Relaxed structures from a DFT study of one Fe atom on free-standing monolayer 1H-WS2 with O in place of one S of the upper face

They can include metastable forms and reference structures, such as a clean host or a free molecule. Learned potentials proposed many of the starting structures, and made any amorphous part.

A slab (FeOS53W27), relaxed in r2SCAN+rVV10:
82
Lattice="14.2655 8.2362 0 -14.2655 8.2362 0 0 0 17" pbc="T T F"
S 0 16.463 6.344
S -1.6 2.737 6.447
S 1.598 2.737 6.447
S -6.345 5.491 6.49
S -3.177 5.485 6.483
S -0.001 5.49 6.469
S 3.174 5.485 6.483
S 6.343 5.491 6.49
S -11.094 8.245 6.453
S -7.927 8.24 6.488
S -4.757 8.235 6.492
S -1.588 8.23 6.488
S 1.586 8.23 6.488
S 4.754 8.235 6.492
S 7.925 8.24 6.488
S 11.092 8.244 6.454
S -9.502 10.982 6.481
S -6.333 10.982 6.492
S -3.161 10.981 6.489
S -0.001 10.963 6.48
S 3.158 10.981 6.489
S 6.331 10.983 6.492
S 9.5 10.981 6.481
S -4.751 13.728 6.482
S -1.566 13.721 6.473
S 1.563 13.721 6.473
S 4.748 13.728 6.482
W -1.541 0.889 7.969
W 1.54 0.889 7.969
W -3.168 3.645 8.037
W -0.001 3.64 8.012
W 3.166 3.646 8.037
W -11.113 6.422 8.032
W -7.934 6.409 8.049
W -1.586 6.393 8.043
W 1.584 6.393 8.043
W 7.932 6.409 8.049
W 11.111 6.42 8.033
W -9.525 9.154 8.04
W 9.524 9.153 8.04
W -1.56 11.892 8.039
W 1.557 11.892 8.038
W -0.002 14.711 7.992
W 6.342 3.66 8.052
W -4.756 6.401 8.053
W 4.754 6.401 8.052
W -3.169 9.149 8.053
W -0.002 9.14 8.052
W 3.167 9.149 8.053
W -6.342 9.151 8.055
W 6.34 9.151 8.054
W -4.745 11.902 8.052
W 4.742 11.902 8.052
W 7.921 11.896 8.052
O -0.001 0.036 9.107
S -4.748 2.74 9.608
S -1.556 2.688 9.573
S 1.554 2.688 9.572
S 4.746 2.741 9.608
S -9.529 5.503 9.606
S -6.347 5.491 9.614
S -3.165 5.471 9.608
S -0.001 5.459 9.595
S 3.163 5.471 9.608
S 6.344 5.492 9.614
S 9.526 5.503 9.606
S -11.166 8.248 9.588
S -7.942 8.24 9.612
S -4.756 8.233 9.617
S -1.586 8.22 9.613
S 1.584 8.221 9.613
S 4.753 8.233 9.617
S 7.94 8.24 9.612
S 11.164 8.247 9.589
S -6.334 10.985 9.615
S -3.155 10.99 9.612
S -0.001 10.973 9.623
S 3.152 10.99 9.611
S 6.332 10.985 9.615
S -1.584 13.769 9.648
S 1.581 13.77 9.647
Fe -0.003 15.134 10.656

A slab (FeOS53W27), relaxed in r2SCAN+rVV10:
82
Lattice="14.2655 8.2362 0 -14.2655 8.2362 0 0 0 17" pbc="T T F"
S 14.259 8.233 6.239
S -1.607 2.735 6.344
S 1.591 2.738 6.344
S -11.099 8.246 6.344
S 1.565 13.714 6.344
S 4.754 2.745 6.379
S -6.35 5.49 6.386
S -3.182 5.482 6.383
S -0.007 5.487 6.371
S 3.167 5.484 6.384
S 6.337 5.489 6.39
S 9.505 5.488 6.38
S -7.933 8.237 6.384
S -4.763 8.232 6.39
S -1.594 8.229 6.386
S 1.579 8.229 6.386
S 4.747 8.232 6.39
S 7.918 8.237 6.382
S 11.087 8.237 6.351
S -6.344 10.98 6.39
S -3.173 10.975 6.381
S -0.009 10.969 6.375
S 3.156 10.977 6.383
S 6.329 10.979 6.386
S 9.494 10.981 6.376
S -1.589 13.72 6.351
S 4.747 13.723 6.371
W 1.536 0.888 7.863
W -3.176 3.638 7.933
W -0.008 3.634 7.913
W 3.157 3.643 7.936
W -7.941 6.406 7.944
W -1.592 6.391 7.942
W 1.576 6.393 7.944
W 7.926 6.41 7.947
W 11.108 6.414 7.937
W -9.532 9.15 7.936
W -0.006 9.144 7.947
W 12.721 9.12 7.861
W 9.518 9.151 7.923
W -4.752 11.896 7.947
W -1.582 11.904 7.923
W 1.563 11.904 7.933
W 4.739 11.899 7.943
W 7.915 11.896 7.947
W 3.143 14.649 7.913
W -0.007 14.693 7.861
W 6.334 3.658 7.951
W -4.763 6.399 7.951
W 4.748 6.4 7.952
W -6.35 9.149 7.952
W -3.175 9.148 7.95
W 3.16 9.149 7.951
W 6.334 9.15 7.95
O 0.015 0.01 9.008
S -1.56 2.675 9.477
S 1.548 2.681 9.473
S 4.737 2.736 9.506
S -6.355 5.489 9.511
S -3.171 5.466 9.505
S -0.008 5.456 9.495
S 3.156 5.471 9.507
S 6.339 5.49 9.513
S 9.519 5.496 9.505
S -11.17 8.238 9.473
S -7.95 8.235 9.507
S -4.762 8.232 9.515
S -1.59 8.224 9.509
S 1.576 8.225 9.511
S 4.748 8.233 9.515
S 7.94 8.242 9.507
S 11.18 8.227 9.519
S -6.341 10.982 9.512
S -3.159 10.993 9.507
S -0.011 10.988 9.505
S 3.147 10.994 9.505
S 6.326 10.984 9.509
S 9.51 10.969 9.505
S 4.721 13.738 9.495
S -1.551 13.806 9.518
S 1.537 13.785 9.477
Fe -0.811 16 10.761

A slab (FeOS53W27), relaxed in r2SCAN+rVV10:
82
Lattice="14.2655 8.2362 0 -14.2655 8.2362 0 0 0 17" pbc="T T F"
S 14.264 8.235 6.358
S -1.597 2.731 6.484
S 1.597 2.737 6.476
S 4.764 2.751 6.51
S -9.509 5.489 6.496
S -6.34 5.492 6.514
S -3.173 5.482 6.514
S -0.001 5.494 6.497
S 3.172 5.487 6.511
S 6.344 5.495 6.529
S -7.927 8.241 6.51
S -4.754 8.237 6.525
S -1.591 8.236 6.52
S 1.585 8.236 6.515
S 4.756 8.238 6.526
S 7.923 8.238 6.531
S 11.097 8.23 6.534
S -11.097 8.251 6.475
S -6.333 10.986 6.529
S -3.17 10.981 6.531
S -0.005 10.978 6.516
S 3.161 10.984 6.514
S 6.336 10.977 6.52
S 9.505 10.977 6.516
S -1.593 13.729 6.535
S 1.563 13.725 6.485
S 9.52 5.5 6.562
W -1.504 0.887 8.014
W 1.53 0.883 7.999
W 0.003 3.646 8.041
W -11.107 6.417 8.04
W 0.01 14.728 8.014
W -3.164 3.644 8.072
W 3.163 3.646 8.065
W -6.344 3.664 8.079
W 6.339 3.661 8.088
W -7.934 6.409 8.07
W -4.755 6.4 8.081
W -1.584 6.396 8.073
W 1.582 6.398 8.071
W 4.747 6.403 8.085
W 7.916 6.422 8.099
W 11.109 6.414 8.102
W -6.347 9.147 8.083
W -3.17 9.149 8.094
W 0.001 9.146 8.08
W -9.526 9.154 8.064
W 3.165 9.155 8.082
W 6.338 9.154 8.094
W 9.505 9.155 8.084
W -4.742 11.886 8.098
W -1.58 11.887 8.085
W 1.573 11.91 8.072
W 4.746 11.904 8.073
O 0.017 0.012 9.102
S -1.544 2.701 9.608
S 1.557 2.687 9.601
S 4.74 2.737 9.636
S -4.755 2.753 9.64
S -9.533 5.507 9.623
S -6.35 5.495 9.64
S -3.164 5.473 9.638
S 0.001 5.465 9.624
S 3.156 5.472 9.638
S -11.16 8.242 9.601
S -7.948 8.235 9.636
S -4.76 8.228 9.648
S -1.581 8.222 9.645
S 1.584 8.227 9.641
S 4.745 8.237 9.649
S 0.009 10.977 9.643
S 3.158 10.998 9.639
S 6.33 10.994 9.644
S 1.564 13.788 9.606
S 6.324 5.491 9.653
S 7.93 8.248 9.663
S 11.169 8.354 9.71
S -6.345 10.969 9.65
S -3.157 10.981 9.663
S -1.449 13.727 9.71
S 9.436 5.451 9.753
Fe 11.132 6.426 10.642

A slab (FeOS53W27, net moment 2 μB), relaxed in r2SCAN+rVV10:
82
Lattice="14.2655 8.2362 0 -14.2655 8.2362 0 0 0 17" pbc="T T F"
S -0.001 0.01 6.24
S -11.095 8.263 6.344
S 11.092 8.263 6.344
S -1.577 13.728 6.345
S 1.574 13.729 6.345
S -4.764 2.763 6.376
S -1.591 2.755 6.351
S 1.588 2.755 6.351
S 4.761 2.763 6.376
S -9.512 5.502 6.371
S -6.344 5.505 6.387
S -3.175 5.499 6.382
S -0.001 5.498 6.38
S 3.173 5.5 6.381
S 6.342 5.505 6.386
S 9.509 5.502 6.371
S -4.756 8.248 6.39
S -1.586 8.242 6.39
S 1.583 8.242 6.39
S 4.754 8.248 6.39
S -7.929 8.254 6.383
S 7.926 8.254 6.383
S -6.338 10.993 6.386
S -3.167 10.99 6.384
S -0.001 10.985 6.38
S 3.164 10.991 6.384
S 6.336 10.993 6.386
W -1.539 0.898 7.862
W 1.537 0.898 7.861
W -0.001 3.647 7.937
W -6.345 3.672 7.947
W -3.167 3.656 7.924
W 3.165 3.657 7.923
W 6.343 3.673 7.947
W -11.116 6.429 7.913
W -7.936 6.422 7.943
W -1.589 6.406 7.948
W 1.586 6.406 7.947
W 7.934 6.422 7.943
W 11.113 6.429 7.913
W -9.529 9.17 7.933
W 9.526 9.17 7.933
W -4.749 11.913 7.944
W -1.577 11.919 7.937
W 1.574 11.919 7.937
W 4.746 11.914 7.944
W -0.002 14.701 7.864
W -4.757 6.415 7.951
W 4.755 6.415 7.95
W -6.344 9.164 7.951
W -3.169 9.163 7.952
W -0.001 9.161 7.951
W 3.166 9.163 7.952
W 6.341 9.164 7.951
O -0.002 16.457 9.009
S -1.535 2.678 9.519
S 1.533 2.679 9.519
S -4.746 2.754 9.505
S 4.743 2.755 9.505
S -9.538 5.518 9.495
S -6.35 5.504 9.509
S -3.168 5.478 9.507
S -0.001 5.483 9.505
S 3.166 5.478 9.507
S 6.348 5.504 9.509
S 9.535 5.518 9.495
S -4.757 8.247 9.516
S -1.586 8.24 9.513
S 1.583 8.239 9.513
S 4.754 8.247 9.515
S -11.171 8.252 9.477
S -7.948 8.252 9.505
S 7.945 8.252 9.505
S 11.168 8.252 9.477
S -6.336 10.998 9.511
S -3.16 11.007 9.508
S -0.001 11.004 9.507
S 3.158 11.007 9.508
S 6.333 10.998 9.511
S -1.549 13.793 9.473
S 1.546 13.793 9.473
Fe 0.012 0.94 10.76

A slab (FeOS53W27), relaxed in r2SCAN+rVV10:
82
Lattice="14.2655 8.2362 0 -14.2655 8.2362 0 0 0 17" pbc="T T F"
Fe 12.645 9.17 6.371
S -14.167 8.178 7.184
S -1.596 2.85 7.338
S 10.996 8.195 7.336
S 1.609 2.745 7.428
S -11.081 8.252 7.448
S -1.572 13.705 7.427
S 1.58 13.705 7.447
S -4.775 2.755 7.464
S -9.508 5.489 7.48
S -6.346 5.5 7.496
S -3.183 5.503 7.486
S 0.009 5.512 7.471
S 3.176 5.494 7.49
S 6.337 5.491 7.497
S -7.925 8.24 7.496
S -4.759 8.239 7.505
S -1.588 8.238 7.497
S 1.588 8.24 7.499
S 4.75 8.237 7.504
S 7.906 8.24 7.485
S -9.498 10.984 7.485
S -6.342 10.977 7.5
S -3.171 10.974 7.491
S 0.003 10.968 7.485
S 3.167 10.979 7.495
S 6.329 10.982 7.495
S -4.768 13.708 7.472
W -1.524 0.88 8.902
W 1.528 0.893 8.948
W -0.007 14.698 8.948
W -3.183 3.647 9.024
W 0.02 3.647 8.996
W 3.166 3.647 9.034
W -6.345 3.663 9.048
W -11.115 6.416 9.014
W -1.585 6.397 9.047
W 7.933 6.41 9.047
W -9.525 9.154 9.045
W 9.512 9.167 9.024
W -1.576 11.906 9.033
W 1.575 11.906 9.044
W -3.146 14.633 8.997
W 6.341 3.661 9.061
W -7.936 6.41 9.056
W -4.758 6.406 9.062
W 1.585 6.402 9.053
W 4.754 6.403 9.063
W -0.001 9.15 9.06
W -6.346 9.151 9.067
W -3.169 9.153 9.064
W 3.167 9.155 9.066
W 6.338 9.152 9.062
W -4.752 11.898 9.054
W 4.746 11.903 9.055
O 14.251 8.242 9.984
S -1.551 2.66 10.515
S 11.185 8.251 10.514
S -4.744 2.738 10.597
S 1.551 2.679 10.558
S 4.739 2.741 10.612
S -9.543 5.509 10.605
S -6.349 5.489 10.62
S -3.162 5.464 10.609
S -0.001 5.454 10.595
S 3.161 5.468 10.615
S 6.35 5.495 10.621
S 9.543 5.511 10.595
S -11.177 8.244 10.568
S -7.949 8.238 10.622
S -4.756 8.235 10.629
S -1.584 8.225 10.621
S 1.581 8.23 10.624
S 4.755 8.236 10.628
S 7.951 8.241 10.609
S -6.337 10.987 10.625
S -3.155 11 10.615
S -0.004 10.997 10.612
S 3.156 11 10.621
S 6.337 10.989 10.619
S -1.545 13.789 10.558
S 1.537 13.791 10.568

A slab (FeOS53W27), relaxed in r2SCAN+rVV10:
82
Lattice="14.2655 8.2362 0 -14.2655 8.2362 0 0 0 17" pbc="T T F"
S -1.627 2.818 6.743
S -6.352 5.507 6.741
S 11.064 8.221 6.727
S 6.322 10.971 6.74
S 9.485 10.992 6.738
S 4.751 13.72 6.745
S -0.022 0.023 6.841
S 4.738 2.747 6.787
S -3.192 5.524 6.755
S -0.008 5.481 6.789
S 3.151 5.473 6.79
S 6.329 5.485 6.776
S 9.523 5.499 6.784
S -11.085 8.228 6.762
S -1.594 8.244 6.774
S 1.569 8.219 6.778
S 4.738 8.216 6.764
S 7.906 8.227 6.75
S -7.931 8.251 6.763
S -4.76 8.265 6.764
S -6.343 11 6.776
S -3.166 11.004 6.784
S -0.017 10.98 6.778
S 3.157 10.964 6.752
S -1.556 13.744 6.798
S 1.565 13.718 6.772
S 1.567 2.69 6.854
W -1.674 1.028 8.274
W -3.219 3.702 8.315
W 6.334 3.661 8.344
W -7.931 6.407 8.311
W -4.777 6.428 8.317
W -1.601 6.416 8.337
W 4.743 6.397 8.341
W 7.919 6.411 8.331
W 11.11 6.428 8.345
W -9.513 9.143 8.339
W -0.01 9.15 8.341
W 3.162 9.141 8.327
W 6.328 9.146 8.315
W -6.346 9.165 8.331
W -3.175 9.166 8.339
W 9.489 9.153 8.303
W -4.756 11.909 8.346
W 1.587 11.877 8.328
W 4.746 11.886 8.308
W 7.9 11.905 8.3
W 3.181 14.626 8.322
W -0.055 3.671 8.367
W 3.16 3.653 8.359
W 1.574 6.396 8.354
W -12.65 9.058 8.403
W -1.582 11.913 8.355
W 0.038 14.646 8.371
O 0.361 16.137 9.7
S -1.691 2.817 9.946
S -6.357 5.493 9.874
S -3.209 5.522 9.888
S -0.027 5.5 9.921
S 3.163 5.486 9.919
S 6.338 5.494 9.902
S 9.512 5.511 9.9
S -11.047 8.185 9.926
S -7.92 8.229 9.889
S -4.767 8.248 9.892
S -1.597 8.243 9.904
S 1.579 8.236 9.902
S 4.751 8.235 9.89
S 7.916 8.246 9.883
S 11.093 8.274 9.871
S -9.511 10.974 9.91
S -6.344 10.988 9.904
S -3.172 10.994 9.911
S 0.003 10.979 9.904
S 3.175 10.968 9.886
S 6.329 10.981 9.87
S 9.463 10.991 9.863
S 1.618 13.683 9.9
S 4.764 13.709 9.877
S -1.565 13.762 9.921
S 1.573 2.72 9.992
Fe -0.116 1.3 10.273

A slab (FeOS53W27), relaxed in r2SCAN+rVV10:
82
Lattice="14.2655 8.2362 0 -14.2655 8.2362 0 0 0 17" pbc="T T F"
Fe 0 1.854 6.451
S -0.003 16.313 7.064
S -1.713 2.801 7.233
S 1.711 2.805 7.23
S -11.073 8.236 7.325
S 11.071 8.235 7.327
S -6.349 5.497 7.415
S -3.197 5.512 7.396
S -0.001 5.523 7.361
S 3.195 5.512 7.397
S 6.347 5.497 7.416
S -7.92 8.239 7.405
S -4.761 8.242 7.423
S -1.591 8.244 7.412
S 1.59 8.244 7.412
S 4.759 8.242 7.424
S 7.918 8.239 7.406
S -9.475 10.994 7.391
S -6.333 10.982 7.418
S -3.17 10.974 7.414
S -0.001 10.965 7.407
S 3.168 10.974 7.414
S 6.331 10.981 7.418
S 9.473 10.993 7.391
S -4.763 13.717 7.392
S -1.579 13.685 7.359
S 1.576 13.685 7.358
S 4.761 13.717 7.39
W -1.526 0.884 8.789
W 1.522 0.887 8.786
W 0 3.639 8.85
W -3.193 3.662 8.942
W 3.191 3.663 8.943
W -9.528 9.157 8.94
W 9.526 9.157 8.942
W -3.15 14.646 8.915
W 3.147 14.646 8.913
W -0.001 14.684 8.868
W 6.348 3.664 8.977
W -7.94 6.411 8.969
W -4.763 6.409 8.98
W -1.591 6.399 8.953
W 1.589 6.399 8.953
W 4.762 6.409 8.981
W 7.938 6.411 8.97
W -0.001 9.146 8.977
W -6.348 9.154 8.983
W -3.171 9.152 8.985
W 3.169 9.153 8.985
W 6.345 9.154 8.984
W -4.747 11.901 8.976
W -1.577 11.898 8.964
W 1.575 11.898 8.963
W 4.745 11.902 8.975
W 7.915 11.9 8.976
O 0 0.012 9.864
S -1.543 2.671 10.402
S 1.541 2.67 10.401
S -11.205 8.256 10.439
S 11.202 8.255 10.441
S -0.001 5.427 10.474
S -9.551 5.515 10.515
S -6.355 5.496 10.54
S -3.163 5.474 10.524
S 3.161 5.474 10.525
S 6.353 5.495 10.542
S 9.549 5.515 10.517
S -7.963 8.244 10.528
S -4.761 8.237 10.548
S -1.583 8.217 10.536
S 1.581 8.217 10.536
S 4.759 8.237 10.549
S 7.96 8.244 10.53
S -9.523 10.971 10.52
S -6.335 10.988 10.544
S -3.158 10.995 10.542
S -0.001 10.988 10.536
S 3.156 10.995 10.541
S 6.333 10.99 10.544
S 9.521 10.972 10.52
S -1.546 13.787 10.482
S 1.545 13.787 10.481

A slab (FeOS53W27, net moment 2 μB), relaxed in r2SCAN+rVV10:
82
Lattice="14.2655 8.2362 0 -14.2655 8.2362 0 0 0 17" pbc="T T F"
S -1.877 13.521 6.83
S -0.257 16.258 6.769
S -1.513 2.686 7.013
S -4.713 2.764 7.037
S 1.739 2.931 7.008
S -9.37 5.484 6.966
S -3.111 5.463 7.047
S 0.047 5.517 7.05
S 6.312 5.549 7.03
S 9.373 5.451 6.986
S 3.215 5.683 7
S -4.737 8.194 7.047
S -1.568 8.228 7.037
S 10.993 8.214 6.97
S -10.997 8.311 7.01
S -7.865 8.251 7.034
S 1.594 8.316 7.035
S 4.762 8.347 7.036
S 7.897 8.273 7.02
S -3.245 10.888 7.013
S -6.358 10.965 7.034
S -0.009 11 7.012
S 6.378 11.022 7.042
S 3.163 11.071 7.033
S 1.557 13.862 7.029
S 4.808 2.837 7.055
S -6.274 5.496 7.05
W -0.474 14.431 8.426
W 10.965 6.331 8.518
W -12.903 7.838 8.472
W 12.641 9.032 8.49
Fe 2.293 1.571 8.571
W -3.087 3.619 8.594
W 0.097 3.648 8.577
W -6.292 3.675 8.61
W 6.367 3.719 8.604
W 3.242 3.925 8.597
W -10.832 6.369 8.573
W -7.86 6.418 8.613
W -4.696 6.379 8.619
W -1.546 6.407 8.606
W 7.881 6.44 8.586
W 1.626 6.498 8.602
W 4.769 6.529 8.606
W -6.308 9.143 8.614
W -3.171 9.109 8.606
W -9.405 9.19 8.606
W -0.004 9.192 8.594
W 3.17 9.248 8.602
W 6.355 9.21 8.605
W 9.496 9.153 8.577
W -1.681 11.838 8.554
W -4.796 11.872 8.583
W 4.789 11.947 8.601
W 1.548 11.982 8.565
O -0.312 16.18 9.583
S 1.484 13.947 10.012
S -1.47 2.594 10.1
S 1.724 2.904 10.147
S 0.049 5.492 10.142
S 9.434 5.479 10.138
S 11.083 8.18 10.091
S -11.069 8.317 10.127
S -0.019 11.043 10.131
S 3.135 11.095 10.148
S -4.694 2.735 10.155
S 4.803 2.84 10.155
S -3.097 5.443 10.171
S -9.411 5.494 10.231
S -6.278 5.49 10.183
S 6.332 5.555 10.17
S 3.211 5.675 10.207
S -4.729 8.205 10.183
S -1.559 8.238 10.17
S -7.876 8.255 10.193
S 1.587 8.323 10.167
S 7.928 8.265 10.162
S 4.761 8.35 10.176
S -3.216 10.935 10.154
S -6.34 10.986 10.17
S 6.371 11.021 10.172
S -1.794 13.635 10.167

A slab (FeOS53W27), relaxed in r2SCAN+rVV10:
82
Lattice="14.2655 8.2362 0 -14.2655 8.2362 0 0 0 17" pbc="T T F"
Fe 3.167 1.83 6.483
S 1.455 2.82 7.18
S 4.863 2.809 7.24
S -11.097 8.087 7.18
S 14.229 8.216 7.151
S -1.642 2.743 7.325
S 3.161 5.514 7.339
S -7.91 8.217 7.339
S 11.077 8.244 7.336
S -1.588 13.708 7.336
S 1.554 13.679 7.325
S -6.344 5.477 7.381
S -3.191 5.486 7.384
S -0.038 5.517 7.353
S 6.353 5.511 7.37
S 9.504 5.488 7.367
S -4.756 8.229 7.386
S -1.603 8.237 7.391
S 1.571 8.241 7.381
S 4.748 8.24 7.387
S 7.921 8.24 7.385
S -6.317 10.983 7.37
S -3.17 10.977 7.385
S -0.014 10.963 7.38
S 3.155 10.967 7.384
S 6.332 10.967 7.391
S 9.487 10.98 7.38
S 4.758 13.682 7.353
W 1.525 0.881 8.741
W 3.148 3.639 8.837
W -9.541 9.144 8.837
W 12.734 9.115 8.832
W -0.005 14.708 8.832
W -3.183 3.643 8.934
W -0.043 3.654 8.884
W 6.358 3.671 8.925
W -7.945 6.396 8.921
W -1.604 6.4 8.944
W 1.566 6.394 8.921
W 4.748 6.397 8.93
W 7.931 6.409 8.942
W 11.106 6.413 8.904
W 9.518 9.15 8.937
W -6.352 9.15 8.93
W -4.75 11.901 8.942
W -1.583 11.905 8.937
W 1.562 11.895 8.934
W 4.74 11.884 8.944
W 3.143 14.609 8.884
W -4.769 6.398 8.951
W -0.013 9.145 8.953
W 3.157 9.144 8.951
W 6.336 9.143 8.956
W -3.18 9.153 8.956
W 7.912 11.89 8.953
O 0.014 0.009 9.88
S 1.553 2.66 10.362
S 4.715 2.723 10.405
S -11.186 8.252 10.362
S -1.561 2.67 10.452
S 3.149 5.432 10.452
S -6.369 5.494 10.506
S -3.179 5.469 10.51
S -0.01 5.456 10.481
S 6.333 5.487 10.498
S 9.533 5.505 10.495
S -7.988 8.248 10.452
S -4.78 8.236 10.509
S -1.598 8.227 10.517
S 1.573 8.211 10.506
S 4.743 8.216 10.509
S 7.94 8.233 10.511
S 11.174 8.242 10.456
S -6.347 10.978 10.498
S -3.166 10.997 10.511
S -0.011 10.988 10.509
S 3.146 10.986 10.51
S 6.325 10.976 10.517
S 9.51 10.97 10.509
S 4.72 13.737 10.48
S -1.541 13.793 10.456
S 1.531 13.786 10.452

A slab (FeOS53W27, net moment 2 μB), relaxed in r2SCAN+rVV10:
82
Lattice="14.2655 8.2362 0 -14.2655 8.2362 0 0 0 17" pbc="T T F"
S 1.593 3.067 6.54
S -1.61 2.707 6.826
S -0.022 5.594 6.817
S 3.187 5.593 6.826
S -1.616 13.71 6.848
S -4.756 2.758 6.868
S -6.338 5.498 6.902
S -3.164 5.502 6.859
S 6.317 5.508 6.851
S 9.48 5.489 6.852
S -7.946 8.226 6.943
S -4.753 8.238 6.875
S 11.093 8.239 6.864
S -1.574 8.289 6.88
S 1.585 8.321 6.891
S 4.736 8.299 6.888
S 7.909 8.252 6.859
S -9.497 10.934 6.871
S -6.357 10.982 6.868
S -3.175 10.99 6.882
S 0.032 11.05 6.95
S 6.331 11.007 6.909
S -9.506 5.508 6.962
S -14.206 8.264 6.962
S 3.137 11.06 6.97
S -11.129 8.243 7.129
S 1.596 13.821 7.091
Fe 1.581 1.377 7.934
W 0.017 3.699 8.293
W 3.141 3.709 8.315
W -3.145 3.661 8.415
W 6.32 3.682 8.422
W -4.732 6.405 8.442
W -1.588 6.437 8.42
W 4.752 6.445 8.424
W 7.902 6.414 8.416
W 11.056 6.387 8.428
W 1.581 6.456 8.402
W 12.669 9.116 8.436
W -6.322 9.158 8.447
W -3.174 9.161 8.441
W 6.344 9.162 8.448
W 9.502 9.154 8.422
W -4.778 11.904 8.429
W -6.318 3.663 8.456
W -7.887 6.384 8.512
W -0.004 9.19 8.474
W 3.163 9.193 8.484
W -1.618 11.912 8.472
W 4.777 11.902 8.516
W -0.224 14.629 8.54
W -9.474 9.158 8.551
W 1.569 11.956 8.565
W -10.931 6.379 8.685
W -12.784 8.212 9.508
S 1.565 2.616 9.744
O 13.839 8.032 9.803
S -1.517 2.728 9.938
S 0.011 5.476 9.933
S 3.148 5.493 9.943
S -4.716 2.741 9.992
S 4.707 2.811 9.981
S -6.27 5.477 10.036
S -3.137 5.483 9.991
S 6.321 5.509 9.986
S 9.462 5.495 9.989
S -7.823 8.246 10.05
S -4.736 8.236 10.006
S -1.592 8.244 10.01
S 1.576 8.241 10.02
S 4.758 8.248 10.016
S 7.928 8.232 9.992
S 11.061 8.235 9.984
S -6.361 11.004 9.993
S -3.213 10.977 10.009
S 6.388 10.957 10.035
S -0.04 11 10.067
S 3.172 10.997 10.087
S -1.736 13.687 10.088
S 4.909 13.635 10.157
S 1.506 13.855 10.151
S -10.672 8.084 10.46

A slab (FeOS53W27), relaxed in r2SCAN+rVV10:
82
Lattice="14.2655 8.2362 0 -14.2655 8.2362 0 0 0 17" pbc="T T F"
S 0.025 0.017 6.46
S -1.605 2.733 6.554
S 1.604 2.729 6.64
S -6.358 5.499 6.589
S -3.186 5.49 6.577
S -0.005 5.496 6.578
S 3.167 5.454 6.635
S 6.333 5.492 6.602
S 9.508 5.491 6.57
S -4.775 8.242 6.596
S -1.597 8.236 6.579
S 1.582 8.22 6.59
S 4.748 8.22 6.596
S 7.925 8.237 6.579
S -11.102 8.265 6.64
S -7.96 8.255 6.634
S 11.103 8.252 6.551
S -6.345 10.978 6.601
S -3.171 10.985 6.578
S -0.008 10.972 6.57
S 3.16 10.972 6.577
S 6.332 10.974 6.579
S 9.496 10.983 6.57
S -1.569 13.729 6.551
S 1.562 13.72 6.554
S 4.755 13.724 6.578
S 4.74 2.739 6.672
W -3.182 3.649 8.131
W -0.039 3.659 8.128
W -1.599 6.404 8.14
W 7.935 6.413 8.146
W 11.11 6.417 8.114
W -0.009 9.148 8.142
W 6.34 9.148 8.147
W 12.732 9.119 8.083
W -3.175 9.157 8.147
W 9.522 9.154 8.132
W -4.746 11.905 8.146
W -1.579 11.909 8.132
W 1.567 11.896 8.132
W 4.744 11.889 8.14
W 7.916 11.894 8.142
W 3.147 14.613 8.128
W -0.004 14.707 8.083
W 1.512 0.876 8.154
W 3.158 3.641 8.228
W 6.362 3.676 8.171
W -7.941 6.401 8.163
W -4.764 6.404 8.15
W 1.571 6.398 8.163
W 4.754 6.402 8.174
W 3.162 9.148 8.151
W -9.533 9.154 8.227
W -6.346 9.155 8.173
O 14.244 8.226 9.189
S -1.6 2.692 9.681
S -6.346 5.482 9.714
S -3.177 5.476 9.704
S -0.033 5.486 9.707
S 3.154 5.5 9.748
S 6.364 5.514 9.729
S 9.538 5.509 9.697
S -7.926 8.221 9.748
S -4.751 8.233 9.719
S -1.594 8.235 9.706
S 1.572 8.238 9.714
S 4.752 8.245 9.72
S 7.944 8.244 9.705
S 11.153 8.239 9.676
S -6.31 10.994 9.728
S -3.156 10.997 9.705
S -0.009 10.986 9.699
S 3.151 10.987 9.704
S 6.333 10.978 9.706
S 9.508 10.975 9.699
S 1.53 13.745 9.681
S 4.733 13.704 9.707
S -1.555 13.779 9.676
S 1.41 2.756 9.817
S -11.175 8.085 9.815
S 4.852 2.803 9.855
Fe 3.124 1.807 10.54
